Relaxed structures: Pbam Ca2SnO4(010) on Fm-3m ThO2(111)

2 cells of Ca2SnO4(010) on 3 of ThO2(111), with [101] along [1-21]; the film is strained by +4.7% and +3.1% in the plane and −3.4% along its normal. The learned potential PET-MAD placed the film on the substrate, for up to three pairs of terminations. DFT then relaxed up to 6 Å on each side of the interface, with the rest of the substrate held and the rest of the film rigid, and the same atoms of each slab alone.

The interface (16 Ca, 68 O, 8 Sn and 18 Th atoms), relaxed in r2SCAN+rVV10:
110
Lattice="0 6.8458 0 -5.9287 -3.4229 0 0 0 50.4" pbc="T T F"
O -3.957 0.001 7.058
O -0.005 0.001 7.058
O -1.981 3.424 7.058
Th -3.955 -2.283 7.793
Th -1.979 1.14 7.793
Th -0.003 4.563 7.793
O -1.977 -1.138 8.634
O -3.954 2.284 8.634
O -0.001 2.284 8.634
O -3.952 -2.282 10.145
O -1.976 1.141 10.145
O 0 4.563 10.145
Th -1.978 -1.141 10.963
Th -3.955 2.282 10.963
Th -0.002 2.282 10.963
O -3.952 0 11.779
O 0 0 11.779
O -1.976 3.423 11.779
O -1.976 -1.141 13.393
O -3.952 2.282 13.393
O 0 2.282 13.393
Th -3.952 0 14.2
Th 0 0 14.2
Th -1.976 3.423 14.2
O -3.952 -2.282 15.006
O -1.976 1.141 15.006
O 0 4.564 15.006
O -3.952 0 16.62
O 0 0 16.62
O -1.976 3.423 16.62
Th -3.952 -2.282 17.427
Th -1.976 1.141 17.427
Th 0 4.564 17.427
O -1.976 -1.141 18.233
O -3.952 2.282 18.233
O 0 2.282 18.233
O -1.967 1.13 19.849
O -0.001 4.575 19.832
O -3.96 -2.282 19.856
Th -3.922 2.298 20.645
Th -0.025 2.298 20.643
Th -1.981 5.673 20.669
O -3.99 0.051 21.438
O -1.947 3.411 21.436
O -5.914 3.383 21.504
O -2.13 5.613 23.024
O -0.065 2.248 23.05
O -3.81 2.377 23.13
Th -3.994 0.056 23.801
Th -5.873 3.4 23.829
Th -1.873 3.439 24.011
O -0.027 4.642 24.316
O -1.915 0.828 24.68
O -4.178 -2.092 24.922
O -4.088 0.677 26.197
O -1.018 2.705 26.213
Sn -4.876 -1.24 26.738
Sn -2.003 0.597 26.721
O -5.87 -3.116 27.005
O -2.757 -1.306 27.249
Ca -4.754 1.924 28.257
Ca -1.731 3.679 28.294
O -5.324 -0.465 28.54
O -2.404 1.381 28.499
O -3.891 3.872 29.416
O -0.881 5.607 29.435
Ca -3.237 -0.624 29.609
Ca -0.29 1.095 29.641
O -4.301 1.216 30.824
O -1.342 2.933 30.824
Sn -3.475 3.201 31.275
Sn -0.511 4.912 31.275
O -5.609 3.478 31.75
O -2.645 5.189 31.75
Ca -3.708 0.199 32.996
Ca -0.743 1.91 32.996
O -3.08 2.53 33.126
O -0.115 4.241 33.126
O -4.562 -1.747 34.098
O -1.598 -0.036 34.098
Ca -5.192 2.766 34.227
Ca -2.227 4.478 34.227
O -4.128 0.911 35.475
O -1.164 2.623 35.475
Sn -4.957 -1.075 35.949
Sn -1.993 0.636 35.949
O -5.786 -3.061 36.423
O -2.822 -1.349 36.423
Ca -4.723 1.929 37.669
Ca -1.759 3.64 37.669
O -5.351 -0.403 37.801
O -2.386 1.308 37.801
O -3.868 3.875 38.771
O -0.904 5.586 38.771
Ca -3.242 -0.638 38.902
Ca -0.277 1.074 38.902
O -4.31 1.219 40.159
O -1.345 2.93 40.159
Sn -3.483 3.206 40.621
Sn -0.519 4.918 40.621
O -5.616 3.481 41.032
O -2.652 5.193 41.032
Ca -3.743 0.239 42.349
Ca -0.779 1.95 42.349
O -3.128 2.593 42.522
O -0.164 4.304 42.522
O -4.613 -1.682 43.353
O -1.649 0.029 43.353
Ca -5.366 3.047 43.358
Ca -2.402 4.758 43.358

The strained slab of Pbam Ca2SnO4(010) alone (16 Ca, 32 O and 8 Sn atoms), relaxed in r2SCAN+rVV10:
56
Lattice="0 6.8458 0 -5.9287 -3.4229 0 0 0 30.24" pbc="T T F"
O -4 0.683 6.531
O -1.036 2.394 6.531
Sn -4.93 -1.131 7.104
Sn -1.965 0.581 7.104
O -5.774 -3.09 7.527
O -2.81 -1.378 7.527
Ca -4.731 1.947 8.633
Ca -1.766 3.658 8.633
O -5.364 -0.379 8.896
O -2.4 1.332 8.896
O -3.877 3.891 9.792
O -0.912 5.602 9.792
Ca -3.251 -0.617 9.991
Ca -0.286 1.094 9.991
O -4.312 1.223 11.194
O -1.348 2.935 11.194
Sn -3.484 3.206 11.642
Sn -0.519 4.918 11.642
O -5.618 3.483 12.118
O -2.653 5.195 12.118
Ca -3.716 0.204 13.364
Ca -0.752 1.916 13.364
O -3.088 2.535 13.494
O -0.124 4.247 13.494
O -4.57 -1.742 14.465
O -1.606 -0.03 14.465
Ca -5.2 2.771 14.595
Ca -2.236 4.483 14.595
O -4.136 0.917 15.843
O -1.172 2.628 15.843
Sn -4.966 -1.07 16.317
Sn -2.002 0.641 16.317
O -5.795 -3.055 16.791
O -2.83 -1.344 16.791
Ca -4.732 1.934 18.037
Ca -1.768 3.646 18.037
O -5.359 -0.398 18.168
O -2.394 1.314 18.168
O -3.876 3.88 19.139
O -0.912 5.592 19.139
Ca -3.25 -0.632 19.269
Ca -0.285 1.079 19.269
O -4.318 1.224 20.527
O -1.354 2.936 20.527
Sn -3.491 3.212 20.989
Sn -0.527 4.923 20.989
O -5.625 3.487 21.399
O -2.66 5.198 21.399
Ca -3.752 0.244 22.717
Ca -0.787 1.956 22.717
O -3.137 2.598 22.89
O -0.172 4.31 22.89
O -4.622 -1.677 23.721
O -1.657 0.035 23.721
Ca -5.375 3.052 23.726
Ca -2.41 4.764 23.726

The interface (16 Ca, 68 O, 8 Sn and 18 Th atoms), relaxed in r2SCAN+rVV10:
110
Lattice="0 6.8458 0 -5.9287 -3.4229 0 0 0 50.4" pbc="T T F"
O -3.957 0.001 6.775
O -0.005 0.001 6.775
O -1.981 3.424 6.775
Th -3.955 -2.283 7.511
Th -1.979 1.14 7.511
Th -0.003 4.563 7.511
O -1.977 -1.138 8.351
O -3.954 2.284 8.351
O -0.001 2.284 8.351
O -3.952 -2.282 9.862
O -1.976 1.141 9.862
O 0 4.563 9.862
Th -1.978 -1.141 10.68
Th -3.955 2.282 10.68
Th -0.002 2.282 10.68
O -3.952 0 11.496
O 0 0 11.496
O -1.976 3.423 11.496
O -1.976 -1.141 13.11
O -3.952 2.282 13.11
O 0 2.282 13.11
Th -3.952 0 13.917
Th 0 0 13.917
Th -1.976 3.423 13.917
O -3.952 -2.282 14.723
O -1.976 1.141 14.723
O 0 4.564 14.723
O -3.952 0 16.337
O 0 0 16.337
O -1.976 3.423 16.337
Th -3.952 -2.282 17.144
Th -1.976 1.141 17.144
Th 0 4.564 17.144
O -1.976 -1.141 17.951
O -3.952 2.282 17.951
O 0 2.282 17.951
O -1.977 1.149 19.548
O -3.947 4.555 19.575
O -0.005 4.563 19.562
Th -5.904 -1.185 20.379
Th -1.955 -1.111 20.373
Th -3.989 2.281 20.354
O -3.939 0.008 21.145
O -0.07 0.019 21.188
O -1.921 3.396 21.19
O -4.062 2.302 22.675
O -2.068 -1.183 22.844
O -5.714 -1.222 22.908
Th -1.963 3.433 23.484
Th -3.903 0.114 23.55
Th -5.908 -3.406 23.862
O -2.015 1.254 24.113
O -0.062 4.564 24.513
O -3.73 3.598 24.912
O -3.535 -0.386 25.893
O -0.339 1.001 26.147
Ca -2.672 1.686 26.336
Ca -5.673 -0.006 26.479
Ca -4.139 4.367 27.016
O -1.862 3.804 27.322
O -4.848 2.06 27.356
Ca -1.185 6.144 27.483
O -5.272 -0.599 28.712
O -2.294 1.079 28.672
Sn -4.438 1.406 29.199
Sn -1.496 3.117 29.197
O -3.57 3.326 29.684
O -0.652 5.082 29.659
Ca -4.659 -1.661 30.835
Ca -1.705 0.071 30.908
O -4.034 0.683 31.018
O -1.069 2.393 31.015
O -5.515 3.252 31.978
O -2.551 4.963 31.978
Ca -3.181 2.631 32.107
Ca -0.216 4.342 32.107
O -5.082 -0.936 33.355
O -2.117 0.776 33.355
Sn -5.911 -2.922 33.829
Sn -2.947 -1.211 33.829
O -3.776 3.65 34.303
O -0.811 5.361 34.303
Ca -5.677 0.082 35.549
Ca -2.713 1.794 35.549
O -3.34 -0.538 35.681
O -0.375 1.173 35.681
O -4.822 2.029 36.651
O -1.857 3.74 36.651
Ca -4.195 4.361 36.782
Ca -1.231 6.073 36.782
O -5.255 -0.63 38.028
O -2.291 1.082 38.028
Sn -4.429 1.354 38.502
Sn -1.465 3.066 38.502
O -3.599 3.341 38.943
O -0.634 5.052 38.943
Ca -4.659 -1.668 40.145
Ca -1.695 0.044 40.145
O -4.033 0.669 40.347
O -1.069 2.381 40.347
O -5.51 3.228 41.246
O -2.546 4.939 41.246
Ca -3.181 2.616 41.521
Ca -0.217 4.328 41.521
O -5.104 -0.893 42.626
O -2.14 0.818 42.626
Sn -2.984 -1.15 43.035
Sn -0.02 0.561 43.035
O -3.916 3.887 43.63
O -0.952 5.599 43.63

The strained slab of Pbam Ca2SnO4(010) alone (16 Ca, 32 O and 8 Sn atoms), relaxed in r2SCAN+rVV10:
56
Lattice="0 6.8458 0 -5.9287 -3.4229 0 0 0 30.24" pbc="T T F"
O -3.28 -0.624 6.528
Ca -5.491 -0.217 6.532
O -0.315 1.088 6.528
Ca -2.526 1.494 6.532
O -4.762 1.945 7.352
O -1.798 3.656 7.353
Ca -4.147 4.302 7.53
Ca -1.183 6.014 7.529
O -5.241 -0.648 8.847
O -2.277 1.063 8.847
Sn -4.413 1.34 9.26
Sn -1.449 3.051 9.26
O -3.584 3.327 9.707
O -0.62 5.039 9.707
Ca -4.657 -1.661 10.983
Ca -1.693 0.051 10.983
O -4.032 0.679 11.117
O -1.067 2.39 11.117
O -5.507 3.237 12.063
O -2.543 4.949 12.063
Ca -3.172 2.616 12.192
Ca -0.208 4.328 12.192
O -5.073 -0.95 13.44
O -2.109 0.761 13.44
Sn -5.903 -2.937 13.914
Sn -2.938 -1.225 13.914
O -3.767 3.635 14.388
O -0.803 5.347 14.388
Ca -5.669 0.068 15.635
Ca -2.704 1.779 15.635
O -3.331 -0.553 15.766
O -0.367 1.159 15.766
O -4.813 2.014 16.736
O -1.849 3.725 16.736
Ca -4.187 4.347 16.867
Ca -1.222 6.058 16.867
O -5.247 -0.644 18.114
O -2.283 1.067 18.114
Sn -4.421 1.339 18.587
Sn -1.456 3.051 18.587
O -3.59 3.326 19.028
O -0.626 5.037 19.028
Ca -4.651 -1.683 20.231
Ca -1.686 0.029 20.231
O -4.025 0.654 20.433
O -1.06 2.366 20.433
O -5.502 3.213 21.332
O -2.538 4.924 21.332
Ca -3.173 2.602 21.607
Ca -0.208 4.313 21.607
O -5.096 -0.908 22.711
O -2.131 0.803 22.711
Sn -2.976 -1.165 23.121
Sn -0.012 0.546 23.121
O -3.908 3.873 23.716
O -0.944 5.584 23.716

The interface (16 Ca, 68 O, 8 Sn and 18 Th atoms), relaxed in r2SCAN+rVV10:
110
Lattice="0 6.8458 0 -5.9287 -3.4229 0 0 0 50.4" pbc="T T F"
O -3.957 0.001 6.758
O -0.005 0.001 6.758
O -1.981 3.424 6.758
Th -3.955 -2.283 7.493
Th -1.979 1.14 7.493
Th -0.003 4.563 7.493
O -1.977 -1.138 8.334
O -3.954 2.284 8.334
O -0.001 2.284 8.334
O -3.952 -2.282 9.844
O -1.976 1.141 9.844
O 0 4.563 9.844
Th -1.978 -1.141 10.662
Th -3.955 2.282 10.662
Th -0.002 2.282 10.662
O -3.952 0 11.479
O 0 0 11.479
O -1.976 3.423 11.479
O -1.976 -1.141 13.092
O -3.952 2.282 13.092
O 0 2.282 13.092
Th -3.952 0 13.899
Th 0 0 13.899
Th -1.976 3.423 13.899
O -3.952 -2.282 14.706
O -1.976 1.141 14.706
O 0 4.564 14.706
O -3.952 0 16.32
O 0 0 16.32
O -1.976 3.423 16.32
Th -3.952 -2.282 17.126
Th -1.976 1.141 17.126
Th 0 4.564 17.126
O -1.976 -1.141 17.933
O -3.952 2.282 17.933
O 0 2.282 17.933
O -1.974 1.146 19.537
O -3.949 4.556 19.547
O -0.004 4.568 19.555
Th -5.892 -1.134 20.344
Th -1.995 -1.114 20.351
Th -3.966 2.25 20.363
O -3.931 -0.013 21.151
O -0.021 0.042 21.173
O -1.97 3.395 21.166
O -2.003 -1.153 22.738
O -4.053 2.208 22.72
O -5.83 -1.066 22.788
Th -0.018 0.047 23.537
Th -1.949 3.396 23.45
Th -3.897 0.002 23.709
O -1.998 1.194 24.099
O -3.871 4.373 24.295
O -0.143 4.706 24.541
O -3.276 -0.618 26.152
O -0.175 0.737 26.25
Ca -3.954 4.056 26.528
Ca -1.035 5.57 26.538
O -2.875 2.185 27.505
O -5.915 0.384 27.586
Sn -3.745 0.173 27.936
Sn -0.763 1.795 27.921
O -4.547 -1.809 28.516
O -1.646 -0.14 28.516
O -4.12 0.827 29.804
O -1.148 2.467 29.808
Ca -3.46 3.108 29.757
Ca -0.513 4.798 29.777
O -5.592 3.351 30.802
O -2.631 5.062 30.808
Ca -4.963 -1.169 30.895
Ca -1.999 0.546 30.905
O -3.066 2.401 32.175
O -0.102 4.112 32.175
Sn -5.204 2.674 32.649
Sn -2.24 4.385 32.649
O -4.374 -2.184 33.124
O -1.409 -0.472 33.124
Ca -5.436 -0.328 34.37
Ca -2.472 1.383 34.37
O -4.808 2.003 34.5
O -1.844 3.714 34.5
O -3.326 -0.563 35.472
O -0.362 1.149 35.472
Ca -3.956 3.95 35.601
Ca -0.992 5.662 35.601
O -5.857 0.384 36.849
O -2.893 2.095 36.849
Sn -3.722 0.109 37.323
Sn -0.758 1.82 37.323
O -4.551 -1.877 37.797
O -1.587 -0.165 37.797
Ca -3.488 3.113 39.043
Ca -0.524 4.825 39.043
O -4.117 0.786 39.16
O -1.152 2.498 39.16
Ca -4.957 -1.178 40.212
Ca -1.993 0.533 40.212
O -5.605 3.364 40.165
O -2.64 5.075 40.165
O -3.097 2.442 41.424
O -0.133 4.154 41.424
Sn -5.215 2.685 42.031
Sn -2.251 4.397 42.031
O -4.404 -2.131 42.456
O -1.44 -0.419 42.456
Ca -5.48 -0.28 43.428
Ca -2.515 1.432 43.428
O -4.653 1.708 43.696
O -1.689 3.42 43.696

The strained slab of Pbam Ca2SnO4(010) alone (16 Ca, 32 O and 8 Sn atoms), relaxed in r2SCAN+rVV10:
56
Lattice="0 6.8458 0 -5.9287 -3.4229 0 0 0 30.72" pbc="T T F"
O -3.158 -0.858 6.646
O -0.193 0.854 6.646
Ca -3.99 4.008 6.919
Ca -1.026 5.72 6.918
O -5.878 0.434 7.879
O -2.914 2.146 7.88
Sn -3.725 0.125 8.304
Sn -0.76 1.837 8.304
O -4.571 -1.832 8.915
O -1.606 -0.121 8.916
Ca -3.47 3.107 10.141
Ca -0.505 4.819 10.14
O -4.116 0.805 10.169
O -1.152 2.516 10.169
O -5.591 3.358 11.188
O -2.626 5.07 11.187
Ca -4.959 -1.159 11.278
Ca -1.995 0.552 11.278
O -3.063 2.406 12.555
O -0.099 4.118 12.555
Sn -5.201 2.679 13.029
Sn -2.237 4.39 13.029
O -4.371 -2.178 13.504
O -1.406 -0.467 13.504
Ca -5.433 -0.323 14.75
Ca -2.469 1.388 14.75
O -4.805 2.008 14.88
O -1.841 3.72 14.88
O -3.323 -0.558 15.852
O -0.359 1.154 15.852
Ca -3.953 3.956 15.981
Ca -0.988 5.667 15.981
O -5.854 0.389 17.229
O -2.889 2.101 17.229
Sn -3.719 0.114 17.703
Sn -0.754 1.826 17.703
O -4.548 -1.871 18.177
O -1.583 -0.16 18.177
Ca -3.485 3.119 19.423
Ca -0.52 4.83 19.423
O -4.114 0.792 19.54
O -1.149 2.503 19.54
O -5.601 3.369 20.545
O -2.637 5.081 20.545
Ca -4.954 -1.173 20.591
Ca -1.99 0.539 20.591
O -3.094 2.447 21.804
O -0.13 4.159 21.804
Sn -5.212 2.691 22.411
Sn -2.248 4.402 22.411
O -4.401 -2.125 22.836
O -1.437 -0.414 22.836
Ca -5.476 -0.274 23.808
Ca -2.512 1.437 23.808
O -4.65 1.713 24.076
O -1.685 3.425 24.076
